Relaxed structures from a DFT study of the reaction O-Hf(C5H5)(NMe2)2* → O-HfH(C5H5)(NMe2)* + MeN=CH2 (β-hydride elimination; following O-H* + HfCp(NMe2)3 → O-Hf(C5H5)(NMe2)2* + HNMe2; the grafted Hf is bonded to one O of the surface) on α-cristobalite SiO2(101) with 4.9 single silanols per nm²

They can include metastable forms and reference structures, such as a clean host or a free molecule. Learned potentials proposed many of the starting structures, and made any amorphous part.

A slab (C7H27HfNO64Si32), relaxed in r2SCAN+rVV10 with the first 40 atoms held:
132
Lattice="12.8567 0 0 -2.0524 12.6918 0 0 0 25" pbc="T T F"
H 7.08 2.814 6
H 3.353 5.987 6
H -0.375 9.16 6
H 8.755 12.333 6
H 1.73 0.184 6.474
H 10.859 3.357 6.474
H 7.132 6.53 6.474
H 3.405 9.703 6.474
O 5.86 1.102 7.332
O 2.133 4.275 7.332
O 11.262 7.448 7.332
O 7.535 10.621 7.332
Si 6.589 2.542 7.355
Si 2.862 5.715 7.355
Si -0.866 8.888 7.355
Si 8.264 12.061 7.355
Si 2.254 0.294 7.843
O 9.266 0.518 7.774
Si 11.383 3.467 7.843
O 5.539 3.691 7.774
Si 7.656 6.64 7.843
O 1.812 6.864 7.774
Si 3.929 9.813 7.843
O 10.942 10.037 7.774
O 0 2.816 7.898
O 9.129 5.989 7.898
O 5.402 9.162 7.898
O 1.675 12.335 7.898
Si 5.232 0.017 8.345
O 2.383 1.84 8.29
Si 1.505 3.19 8.345
O 11.512 5.013 8.29
Si 10.634 6.363 8.345
O 7.785 8.186 8.29
Si 6.907 9.536 8.345
O 4.058 11.358 8.29
O 7.806 2.577 8.414
O 4.078 5.75 8.414
O 0.351 8.923 8.414
O 9.48 12.096 8.414
Si 10.775 11.238 8.846
Si 9.109 1.72 8.854
O 10.408 2.678 8.863
Si 5.378 4.893 8.855
O 6.681 5.848 8.863
Si 1.649 8.064 8.853
O 2.952 9.02 8.864
O -0.774 12.187 8.867
O 5.22 0.62 9.849
O 1.526 3.84 9.816
O 10.674 7.013 9.819
O 6.946 10.176 9.822
O 1.456 7.484 10.349
O 10.52 10.659 10.33
O 8.95 1.154 10.359
O 5.198 4.336 10.362
O 9.232 5.322 11.205
O 5.465 8.524 11.222
Si 4.608 0.404 11.332
O 0.152 2.125 11.252
Si 0.886 3.57 11.265
Si 10.004 6.744 11.253
Si 6.271 9.931 11.259
O 1.746 11.693 11.362
O -0.17 4.747 11.607
O 8.967 7.932 11.592
O 5.272 11.149 11.591
O 3.622 1.63 11.702
Si 11.051 10.82 11.846
Si 9.439 1.365 11.892
Si 5.688 4.552 11.892
Si 1.933 7.678 11.884
O -0.345 10.155 11.973
O 10.915 0.764 12.145
O 7.161 3.94 12.125
O 3.412 7.076 12.114
O 9.543 2.931 12.276
O 5.81 6.122 12.268
O 2.04 9.235 12.291
O -1.648 12.373 12.264
O 5.803 0.412 12.424
Si 12.475 1.089 12.386
O 2.06 3.644 12.366
Si 8.709 4.307 12.362
O 11.159 6.758 12.387
Si 4.949 7.484 12.357
O 7.426 9.919 12.392
Si 1.158 10.587 12.392
Si -0.384 5.883 12.742
Si 8.742 9.049 12.744
O 8.389 0.585 12.836
Si 3.369 2.797 12.805
O 0.894 6.87 12.83
O 10.018 10.042 12.825
Si 5.085 12.256 12.766
O 4.651 3.785 12.861
O 8.934 5.028 13.811
O 5.136 8.197 13.819
O -0.127 1.755 13.852
O 1.197 11.158 13.892
H 0.78 1.692 14.192
H 9.836 4.975 14.157
O -0.736 5.177 14.17
H 8.701 7.397 14.249
H 6.033 8.169 14.18
O 8.418 8.316 14.162
H 4.932 10.543 14.169
O 4.926 11.507 14.196
O 2.953 2.211 14.251
H -0.337 4.316 14.341
H 3.554 1.655 14.8
H -1.57 10.889 14.9
H 10.313 12.297 15.343
H 3.374 9.334 15.481
H 4.238 0.65 15.73
C -1.803 11.578 15.713
Hf 1.284 11.706 15.749
N -0.602 12.245 16.181
C 2.908 9.863 16.3
H 10.583 10.997 16.519
H 1.006 8.727 16.571
H 4.32 11.524 16.721
C 1.645 9.548 16.865
H 0.531 1.242 17.048
C 3.405 11.006 16.958
C 1.199 0.414 17.32
H 2.13 0.861 17.684
C 1.385 10.477 17.908
C 2.465 11.382 17.954
H -1.321 12.557 18.152
H 0.504 10.497 18.532
H 2.559 12.229 18.617

A slab (C7H27HfNO64Si32), relaxed in r2SCAN+rVV10 with the first 40 atoms held:
132
Lattice="12.8567 0 0 -2.0524 12.6918 0 0 0 25" pbc="T T F"
H 7.08 2.814 6
H 3.353 5.987 6
H -0.375 9.16 6
H 8.755 12.333 6
H 1.73 0.184 6.474
H 10.859 3.357 6.474
H 7.132 6.53 6.474
H 3.405 9.703 6.474
O 5.86 1.102 7.332
O 2.133 4.275 7.332
O 11.262 7.448 7.332
O 7.535 10.621 7.332
Si 6.589 2.542 7.355
Si 2.862 5.715 7.355
Si -0.866 8.888 7.355
Si 8.264 12.061 7.355
Si 2.254 0.294 7.843
O 9.266 0.518 7.774
Si 11.383 3.467 7.843
O 5.539 3.691 7.774
Si 7.656 6.64 7.843
O 1.812 6.864 7.774
Si 3.929 9.813 7.843
O 10.942 10.037 7.774
O 0 2.816 7.898
O 9.129 5.989 7.898
O 5.402 9.162 7.898
O 1.675 12.335 7.898
Si 5.232 0.017 8.345
O 2.383 1.84 8.29
Si 1.505 3.19 8.345
O 11.512 5.013 8.29
Si 10.634 6.363 8.345
O 7.785 8.186 8.29
Si 6.907 9.536 8.345
O 4.058 11.358 8.29
O 7.806 2.577 8.414
O 4.078 5.75 8.414
O 0.351 8.923 8.414
O 9.48 12.096 8.414
Si 10.775 11.238 8.848
Si 9.11 1.721 8.851
O 10.408 2.68 8.862
Si 5.377 4.889 8.85
O 6.678 5.847 8.864
Si 1.651 8.064 8.853
O 2.951 9.022 8.865
O -0.774 12.187 8.867
O 5.236 0.627 9.849
O 1.526 3.862 9.803
O 10.682 7.016 9.817
O 6.907 10.178 9.829
O 5.193 4.274 10.333
O 1.466 7.475 10.347
O 10.526 10.668 10.339
O 8.963 1.153 10.354
O 0.169 2.13 11.225
Si 0.884 3.585 11.246
O 9.213 5.351 11.202
Si 4.616 0.4 11.325
Si 10.007 6.76 11.252
O 5.467 8.551 11.286
Si 6.271 9.958 11.297
O 1.759 11.683 11.319
O -0.181 4.746 11.602
O 8.993 7.965 11.589
O 3.61 1.614 11.694
O 5.293 11.178 11.68
Si 9.455 1.386 11.881
Si 5.699 4.514 11.853
Si 1.951 7.662 11.882
Si 11.063 10.833 11.853
O -0.332 10.168 11.977
O 10.929 0.777 12.145
O 7.171 3.899 12.097
O 3.425 7.055 12.122
O 9.581 2.958 12.24
O 5.829 6.09 12.153
O 2.068 3.665 12.335
Si 8.708 4.309 12.341
O 2.046 9.223 12.282
O -1.634 12.389 12.27
Si 12.487 1.107 12.369
O 11.162 6.761 12.388
Si 4.973 7.443 12.364
O 7.463 9.947 12.391
Si 1.182 10.585 12.359
O 5.777 0.401 12.451
Si -0.383 5.883 12.74
O 8.398 0.641 12.834
Si 3.364 2.802 12.774
O 4.662 3.765 12.845
O 0.901 6.862 12.825
Si 8.767 9.071 12.751
Si 5.094 12.307 12.837
O 10.047 10.062 12.852
O -0.094 1.789 13.828
O 8.911 5.019 13.801
O 5.18 7.991 13.873
O 1.275 11.184 13.852
H 0.844 1.864 14.074
H 6.081 8.211 14.14
O 2.895 2.231 14.217
H 9.81 4.97 14.154
O -0.729 5.172 14.167
H 8.68 7.388 14.22
O 8.451 8.324 14.163
H -0.37 4.29 14.312
O 5.041 11.682 14.317
H 3.488 1.683 14.787
H 4.228 11.44 14.79
H 3.028 8.972 15.135
H -1.685 12.092 15.058
H 4.145 0.751 15.696
Hf 1.411 11.711 15.701
C -1.093 11.923 15.945
H 4.553 9.285 15.952
H -0.944 9.703 16.018
C 3.467 9.344 16.061
N 3.045 10.71 16.315
C -0.689 10.663 16.446
H 1.401 1.294 16.656
C 1.51 0.227 16.78
H 3.172 8.68 16.885
H 4.74 11.379 17.38
C 3.658 11.266 17.514
C 0.085 10.88 17.619
H 3.262 12.267 17.725
C 0.176 12.274 17.82
H 0.527 10.114 18.239
H 3.478 10.63 18.391
H 2.768 0.078 18.614

A slab (C7H27HfNO64Si32), relaxed in r2SCAN+rVV10 with the first 40 atoms held:
132
Lattice="12.8567 0 0 -2.0524 12.6918 0 0 0 25" pbc="T T F"
H 7.08 2.814 6
H 3.353 5.987 6
H -0.375 9.16 6
H 8.755 12.333 6
H 1.73 0.184 6.474
H 10.859 3.357 6.474
H 7.132 6.53 6.474
H 3.405 9.703 6.474
O 5.86 1.102 7.332
O 2.133 4.275 7.332
O 11.262 7.448 7.332
O 7.535 10.621 7.332
Si 6.589 2.542 7.355
Si 2.862 5.715 7.355
Si -0.866 8.888 7.355
Si 8.264 12.061 7.355
Si 2.254 0.294 7.843
O 9.266 0.518 7.774
Si 11.383 3.467 7.843
O 5.539 3.691 7.774
Si 7.656 6.64 7.843
O 1.812 6.864 7.774
Si 3.929 9.813 7.843
O 10.942 10.037 7.774
O 0 2.816 7.898
O 9.129 5.989 7.898
O 5.402 9.162 7.898
O 1.675 12.335 7.898
Si 5.232 0.017 8.345
O 2.383 1.84 8.29
Si 1.505 3.19 8.345
O 11.512 5.013 8.29
Si 10.634 6.363 8.345
O 7.785 8.186 8.29
Si 6.907 9.536 8.345
O 4.058 11.358 8.29
O 7.806 2.577 8.414
O 4.078 5.75 8.414
O 0.351 8.923 8.414
O 9.48 12.096 8.414
Si 9.104 1.719 8.849
Si 10.773 11.238 8.845
O 10.409 2.672 8.865
Si 5.38 4.893 8.853
O 6.681 5.849 8.863
Si 1.65 8.066 8.856
O 2.954 9.018 8.864
O -0.774 12.186 8.868
O 5.236 0.638 9.845
O 1.541 3.813 9.829
O 10.682 7.005 9.824
O 6.966 10.168 9.823
O 8.885 1.148 10.341
O 10.508 10.652 10.326
O 5.207 4.329 10.357
O 1.458 7.509 10.364
O 9.308 5.264 11.214
O 5.531 8.463 11.21
Si 4.639 0.362 11.324
O 0.159 2.112 11.279
Si 0.929 3.536 11.292
Si 10.044 6.704 11.268
Si 6.309 9.883 11.26
O 1.802 11.634 11.266
O -0.112 4.727 11.635
O 8.987 7.868 11.634
O 5.281 11.074 11.599
O 3.629 1.542 11.766
Si 11.061 10.801 11.834
Si 9.436 1.307 11.854
Si 5.719 4.516 11.884
Si 1.951 7.682 11.898
O -0.325 10.145 11.919
O 10.91 0.669 11.973
O 7.202 3.915 12.089
O 3.435 7.082 12.095
O 9.568 2.86 12.284
O 5.82 6.079 12.294
O 2.042 9.232 12.349
Si 1.173 10.597 12.337
O -1.647 12.346 12.278
O 5.828 0.339 12.423
Si 12.434 1.047 12.358
O 2.114 3.592 12.382
Si 8.752 4.249 12.357
O 11.207 6.737 12.394
Si 4.978 7.452 12.355
O 7.469 9.883 12.388
O 8.417 0.516 12.826
Si 3.414 2.741 12.844
O 4.705 3.72 12.846
Si -0.339 5.86 12.763
Si 8.778 9.014 12.758
O 10.064 9.996 12.83
Si 5.113 12.187 12.766
O 0.93 6.862 12.852
O 12.572 1.71 13.831
O 8.963 4.96 13.813
O 5.15 8.181 13.81
O 1.178 11.3 13.786
H 9.862 4.907 14.166
O -0.693 5.159 14.191
H 6.045 8.175 14.174
O 8.464 8.319 14.199
H 4.865 10.488 14.178
O 4.984 11.445 14.203
O 3.072 2.245 14.334
H 8.744 7.403 14.304
H -0.295 4.297 14.364
H 0.196 1.155 14.48
H -0.722 8.794 14.514
H 3.472 1.513 14.835
H -1.152 12.641 15.27
C -0.548 9.258 15.475
Hf 0.375 11.616 15.52
H 3.551 12.541 15.616
H 1.589 8.776 15.875
H 10.356 10.224 15.912
C 0.676 9.262 16.187
C -1.482 10.021 16.206
H 5.409 1.477 16.294
N 3.688 0.257 16.373
C 5.131 0.421 16.412
H 3.119 2.061 17.324
H 5.54 0.082 17.373
H 1.938 0.769 17.445
C 3.017 0.977 17.449
C 0.487 10.007 17.383
C -0.845 10.479 17.388
H 1.231 10.181 18.146
H -1.299 11.093 18.153
H 3.418 0.697 18.432

A slab (C7H27HfNO64Si32), relaxed in r2SCAN+rVV10 with the first 40 atoms held:
132
Lattice="12.8567 0 0 -2.0524 12.6918 0 0 0 25" pbc="T T F"
H 7.08 2.814 6
H 3.353 5.987 6
H -0.375 9.16 6
H 8.755 12.333 6
H 1.73 0.184 6.474
H 10.859 3.357 6.474
H 7.132 6.53 6.474
H 3.405 9.703 6.474
O 5.86 1.102 7.332
O 2.133 4.275 7.332
O 11.262 7.448 7.332
O 7.535 10.621 7.332
Si 6.589 2.542 7.355
Si 2.862 5.715 7.355
Si -0.866 8.888 7.355
Si 8.264 12.061 7.355
Si 2.254 0.294 7.843
O 9.266 0.518 7.774
Si 11.383 3.467 7.843
O 5.539 3.691 7.774
Si 7.656 6.64 7.843
O 1.812 6.864 7.774
Si 3.929 9.813 7.843
O 10.942 10.037 7.774
O 0 2.816 7.898
O 9.129 5.989 7.898
O 5.402 9.162 7.898
O 1.675 12.335 7.898
Si 5.232 0.017 8.345
O 2.383 1.84 8.29
Si 1.505 3.19 8.345
O 11.512 5.013 8.29
Si 10.634 6.363 8.345
O 7.785 8.186 8.29
Si 6.907 9.536 8.345
O 4.058 11.358 8.29
O 7.806 2.577 8.414
O 4.078 5.75 8.414
O 0.351 8.923 8.414
O 9.48 12.096 8.414
Si 9.108 1.721 8.848
Si 5.378 4.891 8.849
Si 10.775 11.239 8.85
O 10.409 2.676 8.863
O 6.678 5.849 8.863
Si 1.65 8.063 8.855
O 2.951 9.021 8.865
O -0.772 12.186 8.867
O 5.23 0.62 9.842
O 1.565 3.84 9.82
O 10.686 7.017 9.815
O 6.898 10.181 9.83
O 8.932 1.153 10.348
O 5.206 4.281 10.334
O 1.464 7.471 10.348
O 10.519 10.684 10.344
O 0.2 2.09 11.191
O 9.239 5.334 11.196
Si 4.638 0.406 11.327
Si 0.92 3.541 11.261
Si 10.029 6.745 11.255
O 5.49 8.546 11.301
Si 6.291 9.953 11.309
O 1.831 11.671 11.412
O -0.146 4.703 11.612
O 9.013 7.941 11.612
O 3.613 1.608 11.67
O 5.311 11.163 11.729
Si 9.468 1.375 11.86
Si 5.723 4.512 11.851
Si 1.963 7.64 11.88
O -0.303 10.17 11.914
Si 11.086 10.827 11.851
O 10.939 0.742 12.056
O 7.194 3.892 12.09
O 3.442 7.034 12.089
O 9.608 2.942 12.229
O 5.853 6.085 12.171
Si 12.483 1.087 12.332
Si 8.733 4.294 12.336
O 2.056 9.193 12.302
O -1.618 12.379 12.299
O 5.846 0.507 12.395
O 2.064 3.581 12.405
O 11.196 6.732 12.377
Si 4.982 7.432 12.366
O 7.499 9.946 12.385
Si 1.191 10.555 12.399
Si -0.357 5.846 12.741
O 8.443 0.63 12.849
Si 3.409 2.763 12.788
O 4.68 3.76 12.832
O 0.93 6.823 12.83
Si 8.794 9.063 12.76
Si 5.103 12.343 12.822
O 10.084 10.039 12.851
O -0.194 1.833 13.777
O 8.937 4.994 13.798
O 5.152 7.985 13.88
O 1.176 11.084 13.916
H 0.706 1.845 14.128
H 9.838 4.953 14.148
O -0.711 5.136 14.166
H 6.049 8.161 14.19
O 8.459 8.337 14.178
O 3.081 2.134 14.25
H -0.42 4.222 14.269
H 8.72 7.413 14.266
O 4.867 11.717 14.293
H 3.74 1.592 14.709
H 4.225 12.182 14.855
H -0.58 12.649 14.861
H 3.968 9.398 15.153
H 4.702 0.114 15.691
H 1.648 8.166 15.665
Hf 1.57 11.262 15.815
H -1.954 12.091 15.818
C -0.987 12.607 15.875
C 3.345 9.561 16.019
H 0.881 0.944 16.211
C 2.116 8.917 16.286
N -0.065 11.924 16.778
C 3.587 10.488 17.062
H 4.447 11.133 17.145
C 1.602 9.437 17.504
H 0.671 9.149 17.969
C 2.514 10.402 17.984
H -1.582 11.301 18.101
C -0.629 11.847 18.108
H 1.22 0.159 18.502
H 0.051 11.346 18.794
H 2.404 10.993 18.881
